Relaxed surfaces of RbSbTeSe (P1)

Miller indices refer to the conventional cell with roughly a = 7.2 Å, b = 6.7 Å, c = 6.7 Å, alpha = 86.3°, beta = 105.0°, gamma = 75.0°. A slab's termination, or an adsorbate's site, needn't be the most stable one. Unless it was free, the lattice is the bulk crystal's, which may come from another functional.

A (010) slab (6 Rb, 6 Sb, 6 Se and 6 Te atoms), relaxed in r2SCAN+rVV10 with the first 8 atoms held:
24
Lattice="6.6099 0 0 1.8753 6.9815 0 0 0 32.6239" pbc="T T F"
Te 4.832 5.358 14.372
Sb 1.969 5.887 14.404
Se 6.534 1.325 14.839
Rb 3.219 1.992 14.934
Te 1.567 4.732 17.014
Sb 5.331 5.213 17.217
Se 3.357 0.583 17.974
Rb 6.661 1.286 18.252
Te 4.602 6.744 8.136
Sb 6.488 0.305 8.156
Se 6.296 2.75 8.284
Rb 2.97 3.414 8.287
Te 7.933 6.279 10.837
Sb 5.081 6.839 10.962
Se 3.099 2.279 11.494
Rb 6.394 2.909 11.728
Te 4.976 3.653 20.696
Sb 2.108 4.175 20.724
Se 1.973 6.577 21.262
Rb 3.398 0.241 21.383
Te 1.687 2.982 23.346
Sb 5.462 3.41 23.53
Se 5.348 5.685 24.496
Rb 2.046 6.449 24.604

A (120) slab (8 Rb, 8 Sb, 8 Se and 8 Te atoms), relaxed in r2SCAN+rVV10 with the first 9 atoms held:
32
Lattice="6.6099 0 0 -2.6502 13.7976 0 0 0 29.4633" pbc="T T F"
Te 4.832 7.202 12.385
Rb 3.219 4.484 14.449
Se -1.377 10.831 14.546
Rb 1.927 11.583 14.464
Se -0.076 3.849 14.675
Te 1.567 7.878 15.014
Sb -1.279 8.397 14.97
Sb 0.093 1.506 15.416
Te 2.957 1.022 15.634
Rb 3.227 2.857 7.837
Se -0.062 2.509 8.123
Sb 0.002 0.184 9.002
Te 0.153 13.363 9.241
Se 3.208 3.3 11.171
Rb -1.519 10.611 11.171
Rb -0.104 4.022 11.269
Se 1.802 9.958 11.301
Te 6.162 0.365 11.833
Sb 3.31 0.889 11.756
Sb 1.983 7.662 12.175
Rb 0.111 5.354 17.836
Rb -1.242 12.1 17.786
Se 3.412 4.649 17.892
Se 2.07 11.451 17.906
Sb 3.475 2.214 18.22
Te -0.3 1.675 18.252
Sb 2.232 9.022 18.406
Te -1.527 8.573 18.56
Rb 2.209 12.545 21.088
Te 1.77 8.841 21.21
Se -1.082 11.967 21.204
Sb -1.015 9.489 21.257

A (110) slab (6 Rb, 6 Sb, 6 Se and 6 Te atoms), relaxed in r2SCAN+rVV10 with the first 10 atoms held:
24
Lattice="6.6099 0 0 2.0844 8.2826 0 0 0 31.3285" pbc="T T F"
Te 6.092 0.852 12.552
Rb 3.219 5.791 13.363
Se 6.534 5.296 13.82
Sb 6.703 3.431 15.422
Te 2.957 3.072 15.812
Rb 6.661 7.918 16.006
Se 3.357 7.258 16.376
Sb 3.456 5.186 17.721
Te 6.301 4.725 17.965
Rb 1.344 1.383 18.777
Rb 3.109 1.719 7.971
Se 6.425 1.386 8.297
Sb 1.994 7.868 10.023
Te 4.802 7.471 10.446
Rb 6.434 4.007 10.688
Se 3.139 3.372 10.876
Sb 3.239 1.377 12.354
Se 4.673 0.952 19.234
Sb 6.889 7.134 20.558
Te 3.137 6.632 20.832
Rb 4.814 3.26 21.854
Se 1.526 2.544 21.978
Sb 1.582 0.284 22.959
Te 6.454 7.98 23.229

A (1-10) slab (6 Rb, 6 Sb, 6 Se and 6 Te atoms), relaxed in r2SCAN+rVV10 with the first 12 atoms held:
24
Lattice="6.6099 0 0 1.6662 10.8398 0 0 0 29.0218" pbc="T T F"
Te 4.832 1.185 12.086
Se 5.023 6.045 12.159
Sb 1.969 1.593 12.425
Rb 1.717 6.446 12.799
Te 3.233 9.956 13.844
Se 1.799 3.284 14.209
Sb 6.997 10.223 14.292
Rb 5.094 3.765 14.681
Te 6.707 6.81 16.222
Se 5.232 0.829 16.295
Sb 3.844 7.217 16.562
Rb 1.927 1.231 16.936
Te 4.656 5.895 7.992
Sb 1.858 6.35 8.395
Te 1.343 3.934 9.911
Se 1.739 8.279 9.938
Rb 5.027 8.876 10.163
Sb 5.137 4.355 10.323
Te 3.372 4.674 17.936
Sb 7.168 4.971 18.375
Se 3.716 8.832 18.47
Rb 7.007 9.307 18.725
Se 7.057 6.298 20.497
Rb 3.739 6.519 20.907
